Relaxed point defects in FeTi2O5 (Cmcm)

Each is one defect in a periodic cell, named by the atoms that it adds and removes. Nearby atoms may have rearranged, and its site needn't be the most stable one. Unless it was free, the lattice is the bulk crystal's, which may come from another functional.

One Fe vacancy (Fe11O60Ti24, net moment 4 μB), relaxed in r2SCAN+U:
95
Lattice="0 0 -10.1263 -3.738 9.8232 0 5.6066 14.7347 -10.1263" pbc="T T T"
Ti 1.883 23.28 -19.603
Ti 3.775 18.317 -19.517
O 3.617 17.718 -17.721
O 1.779 22.387 -17.721
O 3.73 10.304 -16.352
O 1.844 15.177 -16.324
Ti 0.005 18.329 -15.858
Ti 3.775 18.317 -15.925
O 3.729 12.865 -15.813
Ti 1.851 13.439 -15.825
Ti 1.883 23.28 -15.839
O 1.849 17.804 -15.736
O -0.013 16.562 -14.593
O 3.744 16.556 -14.59
O 1.872 21.464 -14.585
Ti 3.753 11.157 -14.504
O 1.86 11.652 -14.535
Ti 1.87 16.079 -14.513
O 1.895 14.293 -14.063
O -0.009 19.211 -14.075
O 1.847 24.109 -14.057
O 3.699 19.198 -14.05
O 1.865 6.931 -12.658
Fe 0.001 7.932 -12.658
O 3.75 11.865 -12.658
O -0.105 11.961 -12.658
Fe -1.9 12.832 -12.658
Fe 1.854 12.852 -12.658
O 1.86 16.768 -12.658
Fe -0.017 17.769 -12.658
Fe 3.777 17.754 -12.658
Fe 1.892 22.676 -12.658
O -0.006 9.382 -11.26
O -1.837 14.247 -11.301
O 1.895 14.293 -11.253
O 3.699 19.198 -11.266
O 1.847 24.109 -11.258
O -0.009 19.211 -11.24
Ti 1.865 6.19 -10.806
Ti 0.006 11.13 -10.769
Ti 3.753 11.157 -10.812
O 1.86 11.652 -10.781
Ti 1.87 16.079 -10.802
O 0.006 6.74 -10.712
O -1.86 11.679 -10.717
O -0.013 16.562 -10.723
O 3.744 16.556 -10.725
O 1.872 21.464 -10.731
O -0.003 3.142 -9.62
O 1.849 17.804 -9.58
O -1.873 8.008 -9.492
O 1.879 7.99 -9.54
Ti 0.005 8.49 -9.455
O 0.028 12.894 -9.524
O 3.729 12.865 -9.503
Ti 1.851 13.439 -9.49
Ti 0.005 18.329 -9.458
Ti -1.913 13.377 -9.382
O 0.023 0.433 -9.008
O -1.839 5.365 -9
O 1.854 5.352 -9.019
O 0.016 10.268 -9.002
O 3.73 10.304 -8.964
O 1.844 15.177 -8.991
Fe -1.868 6.797 -7.595
Fe 1.88 6.78 -7.595
O 0.025 7.793 -7.595
Fe 0.008 11.706 -7.595
Fe 3.739 11.723 -7.595
O 1.953 12.587 -7.595
O -1.78 12.782 -7.595
Fe 1.869 16.623 -7.595
O 0.004 17.633 -7.595
O 0.023 0.433 -6.181
O -1.839 5.365 -6.19
O 1.854 5.352 -6.17
O 0.016 10.268 -6.187
Ti -1.913 13.377 -5.807
O -1.873 8.008 -5.697
Ti 0.005 8.49 -5.735
O 0.028 12.894 -5.666
O -0.003 3.142 -5.569
O 1.879 7.99 -5.65
Ti -0.007 1.308 -4.516
O 0.006 6.74 -4.478
O -1.86 11.679 -4.473
Ti -1.875 6.19 -4.383
Ti 1.865 6.19 -4.383
Ti 0.006 11.13 -4.421
O -0.006 9.382 -3.93
O -1.837 14.247 -3.889
O 0.094 2.146 -2.532
O -1.853 6.949 -2.532
Ti -1.875 6.19 -0.68
Ti -0.007 1.308 -0.547
